Relaxed structures from a DFT study of the I2 stacking fault on (0001) in a random wurtzite Ga0.75In0.25N alloy

They can include metastable forms and reference structures, such as a clean host or a free molecule. Learned potentials proposed many of the starting structures, and made any amorphous part.

The alloy (54 Ga, 18 In and 72 N atoms), relaxed in r2SCAN:
144
Lattice="9.8193 -5.6692 0 0 11.3384 0 1.6366 -0.9449 15.9601" pbc="T T T"
Ga 9.851 -1.93 0.33
Ga 1.592 0.916 0.297
In 8.229 0.946 0.321
Ga 4.861 0.983 0.322
Ga 3.167 3.807 0.33
In 6.57 3.788 0.321
Ga 1.669 6.645 0.325
Ga 0.061 9.471 0.35
Ga 3.189 9.451 0.338
In 6.552 -1.948 0.377
Ga 8.212 6.559 0.36
Ga 4.842 6.661 0.355
N 9.809 -1.928 2.317
N 1.46 0.847 2.262
N 5.078 1.034 2.254
N 9.801 3.757 2.333
N 3.101 3.869 2.268
N 8.136 6.544 2.336
N 1.624 6.656 2.308
N 4.876 6.827 2.306
N 3.121 9.442 2.287
N 6.692 3.687 2.441
N 6.715 -1.967 2.492
N 8.267 0.897 2.469
Ga 9.734 -3.818 2.942
In 3.224 1.855 2.922
Ga 1.54 4.789 2.923
In 4.912 4.771 2.927
In 4.919 -0.964 3.012
Ga 6.666 1.846 3.046
Ga 9.848 1.913 3.012
Ga 8.22 4.697 3.028
Ga 6.562 7.526 3.028
Ga 3.22 7.627 2.975
Ga 1.565 10.375 2.986
Ga 8.26 -0.97 3.067
N 9.646 -3.874 4.924
N 1.487 4.841 4.871
N 3.274 7.766 4.938
N 8.219 -0.965 5.039
N 1.633 -0.923 4.974
N 3.284 1.709 5.041
N 6.727 1.771 5.002
N 9.855 1.961 4.988
N 8.174 4.696 4.999
N 4.998 4.774 5.037
N 6.512 7.519 5.005
N 4.974 -0.963 5.15
Ga 8.108 -2.852 5.604
Ga 9.775 0.105 5.628
In 1.572 2.836 5.592
Ga 9.789 5.619 5.59
Ga 1.634 8.57 5.643
Ga 4.938 -2.836 5.682
Ga 3.31 -0.103 5.69
Ga 6.614 -0.048 5.706
In 4.99 2.773 5.714
Ga 8.228 2.844 5.661
Ga 6.573 5.66 5.676
In 3.24 5.76 5.665
N 8.034 -2.781 7.549
N 9.81 5.524 7.53
N 3.456 -0.122 7.648
N 9.823 0.24 7.6
N 8.164 2.873 7.649
N 6.406 5.572 7.64
N 1.666 8.529 7.626
N 6.589 0.006 7.681
N 1.777 2.939 7.718
N 4.925 8.451 7.661
N 4.937 2.812 7.844
N 3.257 5.703 7.798
Ga 6.494 -1.869 8.321
In 9.772 -1.784 8.256
In 1.695 0.885 8.265
Ga 4.974 0.922 8.334
Ga 8.158 1.026 8.292
Ga 9.833 3.729 8.287
Ga 4.896 6.603 8.339
In 8.146 6.582 8.342
Ga 1.66 6.69 8.324
Ga 3.316 9.375 8.292
Ga 3.353 3.836 8.385
Ga 6.549 3.765 8.374
N 3.292 9.294 10.243
N 6.508 -1.871 10.332
N 4.991 1.015 10.278
N 8.076 1.053 10.25
N 9.837 3.742 10.279
N 3.402 3.867 10.327
N 4.945 6.617 10.301
N 1.753 6.665 10.282
N 9.673 -1.926 10.354
N 1.531 0.833 10.361
N 6.58 3.813 10.365
N 8.17 6.592 10.499
Ga 6.541 0.058 10.933
Ga 1.665 8.491 10.95
Ga 4.897 8.456 10.946
Ga 8.128 -2.831 11.002
In 3.318 -0.067 11.029
In 9.803 0.07 11.021
In 1.649 2.834 11.007
Ga 4.944 2.853 10.959
Ga 8.2 2.87 10.954
Ga 9.809 5.59 11.002
Ga 3.33 5.708 10.973
Ga 6.505 5.678 10.977
N 8.287 -2.729 12.941
N 6.522 0.191 12.896
N 4.745 2.768 12.929
N 8.327 2.806 12.934
N 9.982 5.56 12.946
N 6.384 5.746 12.902
N 4.765 8.448 12.912
N 1.674 8.473 12.93
N 3.24 5.646 12.962
N 1.648 2.795 13.135
N 3.293 -0.039 13.165
N 9.859 0.018 13.158
In 6.484 -1.827 13.62
Ga 8.189 0.958 13.595
Ga 9.926 3.737 13.608
In 6.506 3.755 13.622
Ga 1.687 6.64 13.643
Ga 4.823 6.623 13.622
In 8.22 6.579 13.585
Ga 9.878 -1.885 13.659
Ga 1.662 0.912 13.704
Ga 4.876 0.973 13.674
Ga 3.234 3.789 13.658
Ga 3.238 9.411 13.661
N 8.057 0.867 15.513
N 9.936 -1.991 15.579
N 3.268 -1.883 15.623
N 3.238 3.821 15.635
N 9.977 3.806 15.573
N 1.788 6.715 15.598
N 4.901 6.653 15.606
N 1.62 0.925 15.671
N 4.858 0.976 15.672
N 8.181 6.408 15.709
N 6.404 -1.839 15.763
N 6.389 3.849 15.77

The alloy (54 Ga, 18 In and 72 N atoms), relaxed in r2SCAN:
144
Lattice="9.8193 -5.6692 0 0 11.3384 0 -1.6366 -0.9449 15.9631" pbc="T T T"
Ga 1.618 0.917 0.292
Ga 4.858 0.988 0.323
In 8.216 0.966 0.315
Ga 0.036 3.748 0.335
Ga 3.176 3.799 0.317
In 6.562 3.805 0.335
Ga 1.661 6.639 0.322
Ga 3.191 9.436 0.348
Ga 0.063 9.482 0.338
Ga 8.217 -4.775 0.357
In 6.54 -1.952 0.358
Ga 4.833 6.642 0.351
N 3.117 3.849 2.241
N 8.155 -4.771 2.335
N 3.129 -1.943 2.305
N 1.518 0.843 2.252
N 5.077 1.038 2.255
N -0.01 3.761 2.334
N 1.598 6.641 2.303
N 4.859 6.786 2.3
N -0.01 9.456 2.315
N 6.691 -1.98 2.471
N 8.233 0.951 2.467
N 6.684 3.739 2.458
Ga -0.031 1.846 2.91
Ga 1.577 4.772 2.923
Ga 6.538 -3.83 2.996
Ga 1.589 -0.971 2.981
In 4.91 -0.962 3.014
Ga 8.219 -0.935 3.006
In 3.25 1.868 2.981
Ga 8.239 4.727 3.031
In 4.881 4.757 3.001
Ga 0.017 7.616 2.988
Ga 3.202 7.568 2.989
Ga 6.627 1.902 3.063
N 8.06 -0.847 4.941
N 0.024 1.728 4.859
N 1.727 4.793 4.863
N 0.018 7.775 4.948
N 6.376 -3.911 4.97
N 1.705 -0.945 4.968
N 6.568 1.94 5.032
N 8.199 4.746 5.006
N 3.23 7.549 4.972
N 3.445 1.782 5.111
N 4.872 4.688 5.14
N 4.925 -0.967 5.161
Ga 4.836 -2.873 5.631
In 8.144 -2.869 5.577
Ga 0.064 -0.073 5.607
Ga 6.523 5.594 5.639
Ga 1.668 8.544 5.645
Ga 3.307 -0.051 5.729
Ga 6.515 0.084 5.674
In 1.673 2.819 5.668
Ga 4.954 2.829 5.734
Ga 8.188 2.894 5.652
Ga 3.262 5.679 5.655
In 0.001 5.766 5.654
N 4.76 -2.809 7.573
N 0.205 -0.107 7.578
N 6.555 0.225 7.64
N 8.218 2.854 7.633
N 6.549 5.507 7.571
N 3.101 5.573 7.618
N 1.658 8.473 7.633
N 8.339 -2.751 7.705
N 3.3 -0.007 7.698
N 4.897 2.86 7.704
N 1.652 2.823 7.806
N -0.008 5.704 7.788
In 8.262 -4.8 8.265
Ga 3.225 -1.877 8.331
In 6.509 -1.813 8.256
Ga 1.699 0.934 8.319
Ga 4.881 1.006 8.312
Ga 8.214 1.015 8.331
Ga 6.568 3.715 8.315
Ga 1.617 6.621 8.333
In 4.863 6.551 8.344
Ga 0.05 9.392 8.267
Ga 0.077 3.839 8.381
Ga 3.266 3.764 8.364
N 0.022 9.303 10.225
N 3.235 -1.875 10.339
N 1.713 1.021 10.265
N 4.799 1.044 10.264
N 8.303 0.996 10.287
N 6.568 3.737 10.297
N 0.125 3.869 10.323
N 1.67 6.624 10.294
N 8.083 -4.84 10.36
N 6.403 -1.933 10.357
N 3.3 3.814 10.357
N 4.896 6.585 10.502
Ga 3.262 0.057 10.933
Ga 1.622 8.46 10.944
Ga 4.856 -2.836 11.005
In 8.197 -2.84 11.013
In 0.049 -0.067 11.034
In 6.533 0.065 11.021
Ga 8.219 2.823 10.951
Ga 1.666 2.854 10.956
Ga 4.924 2.867 10.952
Ga 6.54 5.588 11.006
Ga 0.059 5.709 10.974
Ga 3.227 5.679 10.975
N 5.013 -2.73 12.948
N 3.247 0.19 12.894
N 1.467 2.767 12.922
N 5.053 2.808 12.93
N 8.224 2.806 12.932
N 3.107 5.747 12.898
N 1.49 8.447 12.909
N -0.034 5.645 12.962
N 6.711 5.564 12.95
N 8.192 -2.874 13.141
N 0.02 -0.04 13.167
N 6.583 0.019 13.162
In 3.206 -1.826 13.621
Ga 4.911 0.963 13.596
Ga 8.232 0.971 13.643
Ga 6.652 3.738 13.606
In 3.232 3.753 13.612
Ga 1.548 6.622 13.624
In 4.943 6.574 13.586
Ga 8.211 -4.756 13.713
Ga 6.604 -1.883 13.667
Ga 1.605 0.973 13.67
Ga -0.04 3.788 13.658
Ga -0.032 9.41 13.665
N 4.775 0.884 15.516
N 6.661 -1.982 15.593
N -0.032 3.819 15.634
N 6.701 3.81 15.571
N 1.625 6.646 15.607
N -1.487 6.719 15.598
N 0.005 9.453 15.625
N 8.177 -4.741 15.683
N 1.592 0.976 15.656
N 3.114 3.844 15.749
N 4.903 6.4 15.712
N 3.122 -1.836 15.767

The alloy (54 Ga, 18 In and 72 N atoms), relaxed in r2SCAN:
144
Lattice="9.8193 -5.6692 0 0 11.3384 0 0 1.8897 15.9654" pbc="T T T"
In 6.535 -1.953 0.35
Ga 1.608 0.933 0.29
In 8.208 0.944 0.317
Ga 4.848 0.988 0.328
Ga 0.03 3.743 0.326
Ga 3.185 3.802 0.317
In 6.574 3.795 0.329
Ga 1.662 6.627 0.331
Ga 4.851 6.637 0.348
Ga 3.181 9.443 0.332
Ga 0.062 9.481 0.338
Ga 8.227 6.569 0.366
N 1.496 0.885 2.25
N 3.143 3.865 2.242
N 9.797 -1.912 2.315
N 5.053 1.037 2.265
N 9.809 3.778 2.315
N 1.601 6.617 2.327
N 8.174 6.577 2.35
N 4.894 6.775 2.295
N 3.099 9.41 2.283
N 6.72 3.705 2.45
N 6.667 -1.982 2.459
N 8.213 0.893 2.47
Ga 1.573 4.727 2.925
Ga 3.228 7.576 2.934
Ga 9.782 -3.785 2.964
In 4.881 -0.973 2.999
Ga 8.203 -0.989 3.034
In 3.235 1.887 2.994
Ga 9.807 1.92 2.955
In 4.935 4.742 2.993
Ga 8.247 4.732 3.033
Ga 6.563 7.519 3.016
Ga 1.568 10.413 2.96
Ga 6.626 1.869 3.066
N 9.7 2.011 4.895
N 1.65 4.565 4.874
N 3.368 7.613 4.869
N 1.648 10.609 4.929
N 8.031 -1.045 5.001
N -0.001 1.911 4.958
N 6.564 1.862 5.041
N 8.225 4.789 5.004
N 6.524 7.502 4.994
N 4.866 -0.963 5.142
N 3.339 1.88 5.132
N 5.083 4.618 5.125
Ga 8.146 -2.905 5.593
In 9.79 0.002 5.59
Ga 1.669 2.766 5.634
Ga 8.147 2.927 5.627
In 1.644 8.599 5.64
Ga 0.007 11.407 5.64
Ga 3.286 0.022 5.722
Ga 6.486 -0.014 5.655
Ga 4.972 2.782 5.734
In 3.311 5.64 5.68
Ga 6.603 5.67 5.702
Ga 4.922 8.476 5.652
N 8.166 -2.999 7.534
N 6.408 0.056 7.593
N 1.815 2.733 7.604
N 8.19 3.066 7.601
N 4.749 8.386 7.618
N 0.035 11.365 7.625
N 3.28 -0.038 7.69
N 4.95 2.828 7.703
N 6.538 5.701 7.679
N 0.156 5.766 7.715
N 3.29 5.652 7.815
N 1.631 8.536 7.778
In 6.496 -1.939 8.333
Ga 1.673 0.892 8.291
Ga 4.86 0.963 8.348
In 8.154 1.046 8.269
In 0.049 3.713 8.257
Ga 3.333 3.763 8.319
Ga 6.524 3.849 8.302
Ga 8.202 6.555 8.302
Ga 3.258 9.441 8.34
Ga 0.031 9.523 8.313
Ga 4.909 6.589 8.368
Ga 1.719 6.675 8.386
N 1.652 0.802 10.243
N 4.87 0.963 10.35
N 3.352 3.855 10.265
N 6.442 3.884 10.257
N 8.204 6.576 10.288
N 1.765 6.707 10.326
N 0.12 9.501 10.276
N 3.307 9.454 10.3
N 9.711 -2 10.354
N 8.042 0.911 10.366
N 4.941 6.646 10.361
N 6.531 -1.915 10.493
Ga 3.256 -0.045 10.949
Ga 4.902 2.896 10.933
Ga 8.172 -2.913 11.001
Ga 6.494 0.001 11.004
In 1.68 2.776 11.03
In 8.172 2.908 11.028
In 0.016 5.667 11.011
Ga 3.305 5.689 10.956
Ga 6.565 5.703 10.952
Ga 1.693 8.545 10.977
Ga 4.866 8.513 10.976
Ga 0.031 11.326 10.954
N 8.348 -2.942 12.944
N 3.125 -0.06 12.916
N 6.648 0.103 12.946
N 4.884 3.028 12.894
N 3.106 5.603 12.922
N 6.693 5.64 12.931
N 4.746 8.581 12.901
N 0.038 11.305 12.936
N 1.601 8.48 12.967
N 0.011 5.63 13.138
N 1.656 2.798 13.162
N 8.22 2.854 13.167
In 6.583 -1.93 13.586
In 4.843 1.01 13.617
Ga 6.548 3.795 13.6
In 4.872 6.586 13.611
Ga 8.289 6.574 13.61
Ga 3.185 9.454 13.629
Ga 1.601 0.91 13.662
Ga 8.24 0.949 13.66
Ga 0.026 3.748 13.706
Ga 3.241 3.809 13.67
Ga 1.598 6.621 13.66
Ga 0.049 9.473 13.654
N 6.408 3.709 15.52
N 8.294 0.843 15.581
N 1.633 0.959 15.623
N 1.607 6.648 15.637
N 8.341 6.649 15.575
N 0.146 9.545 15.614
N 3.263 9.474 15.618
N 9.81 -1.904 15.671
N 3.226 3.814 15.657
N 4.762 6.674 15.748
N 6.55 9.233 15.71
N 4.754 1.001 15.763

The alloy (54 Ga, 18 In and 72 N atoms), relaxed in r2SCAN:
144
Lattice="9.8193 -5.6692 0 0 11.3384 0 -1.6366 0.9449 15.9659" pbc="T T T"
Ga 1.6 0.912 0.288
Ga 4.848 0.99 0.317
In 8.211 0.956 0.308
Ga 0.031 3.737 0.335
Ga 3.183 3.805 0.315
In 6.565 3.794 0.317
Ga 1.67 6.644 0.331
Ga 4.85 6.653 0.347
Ga 3.183 9.442 0.339
Ga 0.06 9.472 0.334
In 6.54 -1.949 0.361
Ga 8.22 6.559 0.358
N 1.478 0.828 2.247
N 5.041 1.05 2.25
N 3.138 3.866 2.242
N -0.015 3.743 2.332
N 8.16 6.548 2.339
N 1.624 6.654 2.321
N 4.903 6.813 2.297
N -0.022 9.424 2.307
N 3.111 9.413 2.293
N 6.687 3.705 2.436
N 6.684 -1.961 2.475
N 8.209 0.927 2.455
Ga 1.577 4.77 2.898
In 4.886 -0.947 2.994
Ga 8.222 -0.943 3.02
Ga -0.047 1.83 2.951
In 3.198 1.871 2.953
Ga 8.23 4.69 3.023
In 4.923 4.779 2.97
Ga 6.587 7.532 3.018
Ga -0.006 7.581 2.977
Ga 3.259 7.603 2.987
Ga 1.554 10.355 2.983
Ga 6.601 1.878 3.064
N 1.657 4.753 4.815
N -0.012 1.711 4.93
N -0.106 7.646 4.927
N 6.602 -3.794 4.994
N 8.069 -0.855 4.965
N 6.496 1.888 5.048
N 8.197 4.677 4.988
N 3.449 7.668 4.961
N 1.618 10.352 4.97
N 4.885 -0.919 5.135
N 3.227 1.731 5.074
N 5.072 4.797 5.093
Ga 6.523 -1.895 5.567
Ga 8.17 0.99 5.614
In -0.02 3.748 5.608
Ga 8.175 6.52 5.608
In 1.668 6.696 5.649
Ga -0.01 9.456 5.633
Ga 3.259 -1.836 5.668
Ga 1.597 0.861 5.672
Ga 4.878 0.941 5.702
In 3.312 3.771 5.695
Ga 6.6 3.757 5.684
Ga 4.991 6.644 5.677
N 6.548 -1.909 7.481
N 3.131 -1.776 7.637
N 8.363 1.023 7.586
N 8.185 6.403 7.57
N 4.932 6.47 7.648
N 0.027 9.432 7.602
N 1.57 0.98 7.666
N 4.746 1.057 7.653
N 6.573 3.704 7.676
N 0.156 3.881 7.743
N 3.278 3.818 7.817
N 1.73 6.666 7.793
In 6.552 0.065 8.222
In 8.226 -2.915 8.251
Ga 3.191 0.067 8.331
Ga 4.896 2.877 8.339
Ga 8.255 2.852 8.28
Ga 6.56 5.571 8.299
Ga 0.1 5.739 8.335
Ga 1.616 8.545 8.331
In 4.858 8.496 8.339
Ga 0.006 11.27 8.268
Ga 1.681 2.855 8.351
Ga 3.303 5.667 8.402
N 8.326 2.866 10.249
N 0.013 11.19 10.225
N 8.071 -2.952 10.35
N 6.424 -0.054 10.329
N 3.232 0.032 10.342
N 1.715 2.913 10.292
N 4.824 2.929 10.291
N 6.566 5.621 10.288
N 0.121 5.757 10.291
N 1.661 8.523 10.295
N 3.306 5.706 10.389
N 4.892 8.488 10.5
Ga 8.216 4.696 10.938
Ga 1.62 10.358 10.947
In 8.208 -0.957 11.015
Ga 4.861 -0.932 10.994
In 0.039 1.822 11.027
In 6.559 1.94 11.013
Ga 3.268 1.956 10.951
Ga 1.663 4.751 10.966
Ga 4.93 4.753 10.97
Ga 6.531 7.475 10.998
Ga 0.066 7.591 10.973
Ga 3.225 7.58 10.976
N 5.015 -0.831 12.937
N 3.244 2.083 12.906
N 1.463 4.663 12.929
N 5.053 4.697 12.943
N 8.221 4.686 12.923
N 6.709 7.451 12.943
N 3.108 7.646 12.9
N 1.489 10.34 12.912
N -0.032 7.532 12.962
N 8.194 -0.985 13.141
N 0.015 1.85 13.161
N 6.588 1.905 13.157
In 3.208 0.064 13.622
Ga 4.914 2.848 13.593
Ga 8.234 2.856 13.645
Ga 6.654 5.627 13.605
In 3.232 5.651 13.61
Ga 1.548 8.515 13.626
In 4.948 8.473 13.58
Ga 8.207 -2.869 13.708
Ga 6.606 0.006 13.665
Ga 1.597 2.865 13.671
Ga -0.042 5.679 13.67
Ga -0.038 11.3 13.658
N 4.771 2.763 15.511
N 6.661 -0.1 15.588
N -0.004 0.002 15.618
N -0.034 5.709 15.647
N 6.704 5.697 15.57
N 1.63 8.537 15.611
N -1.486 8.599 15.601
N 8.171 -2.854 15.675
N 1.58 2.868 15.66
N 4.914 8.297 15.706
N 3.119 0.054 15.767
N 3.12 5.741 15.751

The alloy (54 Ga, 18 In and 72 N atoms), relaxed in r2SCAN:
144
Lattice="9.8193 -5.6692 0 0 11.3384 0 0 -1.8897 15.9686" pbc="T T T"
Ga 1.605 0.911 0.288
In 8.207 0.949 0.303
Ga 4.849 0.987 0.311
Ga 0.029 3.739 0.333
Ga 3.188 3.806 0.315
In 6.562 3.794 0.325
Ga 1.667 6.64 0.328
Ga 4.85 6.651 0.348
Ga 3.183 9.444 0.331
Ga 0.059 9.47 0.335
Ga 8.217 -4.778 0.363
In 6.537 -1.945 0.35
N 1.492 0.826 2.248
N 5.05 1.043 2.239
N 3.151 3.872 2.242
N 8.155 -4.783 2.347
N 3.109 -1.921 2.283
N 9.802 -1.922 2.331
N 9.796 3.748 2.314
N 1.615 6.647 2.319
N 4.899 6.816 2.297
N 8.203 0.911 2.449
N 6.682 3.708 2.446
N 6.68 -1.95 2.46
Ga 9.784 -3.835 2.932
In 3.219 1.876 2.944
Ga 1.581 4.761 2.897
Ga 6.575 -3.783 3.017
Ga 1.557 -0.989 2.988
Ga 8.212 -0.953 3.038
In 4.884 -0.949 2.998
Ga 9.797 1.895 2.976
Ga 8.231 4.692 3.022
In 4.926 4.794 2.998
Ga 3.245 7.607 2.969
Ga 6.605 1.873 3.057
N 1.675 4.726 4.815
N 0.02 1.712 4.896
N 9.676 1.936 4.927
N 3.411 7.676 4.93
N 6.578 -3.744 4.993
N 1.617 -0.997 4.99
N 8.054 -0.886 4.999
N 6.51 1.886 5.027
N 8.203 4.689 4.991
N 4.872 -0.919 5.134
N 3.287 1.739 5.063
N 5.087 4.843 5.135
Ga 8.172 -4.772 5.538
Ga 6.486 -1.868 5.648
In 9.813 -1.94 5.611
Ga 1.647 0.877 5.628
Ga 9.798 3.745 5.617
In 1.65 6.677 5.622
Ga 3.262 -1.853 5.684
Ga 4.927 0.934 5.712
Ga 8.135 0.952 5.656
Ga 6.611 3.749 5.673
In 3.342 3.769 5.713
Ga 4.957 6.714 5.675
N 8.169 -4.737 7.452
N 6.378 -1.794 7.615
N 1.769 1.045 7.599
N 6.59 3.604 7.646
N 4.777 6.743 7.643
N 0.01 9.24 7.575
N 3.206 -1.843 7.673
N 8.206 0.869 7.655
N 4.922 0.983 7.668
N 0.176 3.849 7.748
N 3.367 3.823 7.842
N 1.666 6.601 7.754
In 0.045 -0.061 8.218
Ga 4.824 -2.762 8.334
In 8.152 -2.784 8.253
Ga 3.314 0.048 8.274
Ga 6.517 0.04 8.283
Ga 8.213 2.728 8.305
In 6.494 5.637 8.32
Ga 0.056 5.692 8.344
Ga 1.647 8.461 8.312
Ga 4.953 2.805 8.379
Ga 1.744 2.875 8.358
Ga 3.272 5.705 8.371
N 3.352 0.103 10.231
N 6.448 0.099 10.245
N 9.708 -5.772 10.323
N 4.863 -2.798 10.343
N 8.212 2.787 10.292
N 1.763 2.906 10.308
N 0.128 5.711 10.302
N 3.305 5.687 10.326
N 1.65 8.378 10.263
N 8.042 -2.89 10.353
N 4.952 2.86 10.371
N 6.53 5.648 10.487
Ga 4.895 -0.868 10.923
Ga 6.484 -3.776 11
In 1.683 -0.979 11.019
In 8.17 -0.89 11.016
In 0.016 1.883 11.02
Ga 3.31 1.917 10.965
Ga 6.574 1.916 10.958
Ga 8.175 4.645 10.989
Ga 4.87 4.734 10.977
Ga 1.7 4.751 10.984
Ga 0.037 7.542 10.966
Ga 3.254 7.527 10.962
N 6.647 -3.674 12.942
N 4.878 -0.745 12.885
N 3.106 1.825 12.928
N 6.695 1.859 12.933
N 8.352 4.616 12.938
N 4.751 4.802 12.901
N 0.039 7.523 12.942
N 3.127 7.502 12.922
N 1.606 4.692 12.97
N 0.012 1.847 13.144
N 1.655 -0.979 13.156
N 8.219 -0.932 13.159
In 4.844 -2.764 13.613
Ga 6.548 0.014 13.591
In 4.875 2.809 13.612
Ga 8.29 2.793 13.61
In 6.588 5.631 13.584
Ga 0.049 5.688 13.647
Ga 3.189 5.675 13.628
Ga 8.24 -2.833 13.661
Ga 0.026 -0.035 13.712
Ga 3.237 0.031 13.672
Ga 1.598 2.84 13.671
Ga 1.601 8.469 13.66
N 6.406 -0.068 15.509
N 8.298 -2.937 15.583
N 1.605 2.871 15.648
N 8.336 2.863 15.578
N 3.266 5.7 15.614
N 0.147 5.762 15.605
N 1.63 8.507 15.62
N 9.809 -5.691 15.682
N 3.219 0.034 15.66
N 4.759 2.907 15.749
N 6.55 5.462 15.709
N 4.754 -2.779 15.757

The alloy (54 Ga, 18 In and 72 N atoms), relaxed in r2SCAN:
144
Lattice="9.8193 -5.6692 0 0 11.3384 0 1.6366 0.9449 15.9603" pbc="T T T"
Ga 9.847 -1.932 0.342
Ga 1.607 0.909 0.292
Ga 4.845 0.989 0.318
In 8.209 0.956 0.31
Ga 3.185 3.801 0.322
In 6.566 3.797 0.324
Ga 1.668 6.644 0.335
Ga 4.857 6.656 0.349
Ga 3.188 9.443 0.336
Ga 0.058 9.469 0.338
In 6.537 -1.95 0.351
Ga 8.217 6.56 0.358
N 5.035 1.048 2.248
N 9.795 -1.927 2.347
N 1.492 0.816 2.253
N 9.791 3.747 2.315
N 3.142 3.861 2.252
N 8.154 6.55 2.341
N 1.616 6.656 2.33
N 4.919 6.826 2.296
N 3.122 9.412 2.286
N 6.688 3.719 2.442
N 6.679 -1.957 2.462
N 8.195 0.932 2.459
Ga 9.776 -3.86 2.937
Ga 1.577 4.768 2.894
In 4.893 -0.947 3.007
Ga 8.196 -0.934 3.025
In 3.205 1.867 2.978
Ga 9.794 1.907 2.998
Ga 8.235 4.699 3.035
In 4.925 4.799 2.966
Ga 3.266 7.603 2.97
Ga 6.598 7.554 3.043
Ga 1.56 10.33 2.979
Ga 6.583 1.893 3.056
N 1.652 4.741 4.814
N 9.827 -4.007 4.904
N 3.462 7.657 4.927
N 8.024 -0.838 4.975
N 6.45 1.933 5.022
N 9.67 1.953 4.965
N 8.209 4.692 5.005
N 6.634 7.596 5.036
N 1.628 10.283 4.962
N 4.889 -0.913 5.145
N 3.238 1.724 5.113
N 5.077 4.857 5.088
In 9.761 -1.958 5.504
Ga 1.61 0.787 5.631
Ga 8.071 1.004 5.625
Ga 8.196 6.535 5.643
In 1.675 6.698 5.608
Ga 6.511 -1.851 5.675
Ga 4.901 0.937 5.741
In 3.337 3.79 5.673
Ga 6.591 3.8 5.666
Ga 9.803 3.765 5.664
Ga 5.013 6.699 5.684
Ga 3.289 9.462 5.661
N 9.817 -1.916 7.599
N 6.428 -1.788 7.647
N 1.625 0.717 7.588
N 8.007 1.047 7.594
N 6.561 3.805 7.637
N 8.209 6.437 7.616
N 3.286 9.434 7.624
N 4.864 0.995 7.714
N 9.836 3.699 7.654
N 1.809 6.697 7.747
N 4.996 6.678 7.662
N 3.423 3.893 7.798
Ga 3.285 -0.063 8.278
Ga 6.475 0.053 8.336
In 9.789 0.073 8.262
In 1.697 2.736 8.282
Ga 4.983 2.874 8.329
Ga 8.148 2.874 8.278
Ga 6.557 5.645 8.311
Ga 9.826 5.558 8.304
Ga 1.698 8.544 8.324
Ga 4.89 8.536 8.301
In 8.12 -2.891 8.362
Ga 3.399 5.755 8.355
N 3.289 -0.141 10.234
N 8.086 2.932 10.24
N 6.514 0.025 10.344
N 5.014 2.928 10.273
N 9.836 5.624 10.289
N 6.572 5.699 10.32
N 3.417 5.77 10.305
N 4.933 8.516 10.272
N 1.771 8.558 10.282
N 9.687 -0.044 10.365
N 1.538 2.717 10.379
N 8.164 -2.864 10.519
Ga 4.896 -0.987 10.938
Ga 6.55 1.955 10.937
Ga 8.193 4.755 10.94
Ga 9.811 -3.864 11.008
Ga 8.134 -0.942 11.007
In 3.34 1.834 11.025
In 9.817 1.958 11.014
In 1.67 4.724 11.008
Ga 4.948 4.755 10.962
Ga 3.337 7.601 10.979
Ga 6.491 7.564 10.959
Ga 1.671 10.383 10.954
N 4.764 -1.005 12.905
N 8.288 -0.838 12.947
N 6.522 2.084 12.895
N 4.742 4.663 12.926
N 8.323 4.696 12.921
N 6.375 7.633 12.886
N 1.675 10.361 12.932
N 9.986 -3.89 12.95
N 3.24 7.533 12.966
N 1.653 4.685 13.138
N 3.298 1.85 13.16
N 9.858 1.909 13.157
In 8.216 -2.875 13.568
In 6.48 0.064 13.611
Ga 8.186 2.851 13.591
In 6.508 5.646 13.614
Ga 9.924 5.626 13.604
Ga 1.686 8.527 13.644
Ga 4.823 8.51 13.623
Ga 3.24 -0.038 13.656
Ga 9.882 0.005 13.66
Ga 1.666 2.801 13.706
Ga 4.877 2.865 13.668
Ga 3.235 5.679 13.67
N 8.042 2.768 15.509
N 9.936 -0.098 15.585
N 3.269 0 15.617
N 9.976 5.696 15.568
N 4.904 8.535 15.609
N 1.785 8.598 15.6
N 1.629 2.813 15.678
N 4.855 2.868 15.655
N 3.241 5.708 15.65
N 8.189 8.295 15.693
N 6.393 0.057 15.755
N 6.393 5.742 15.753
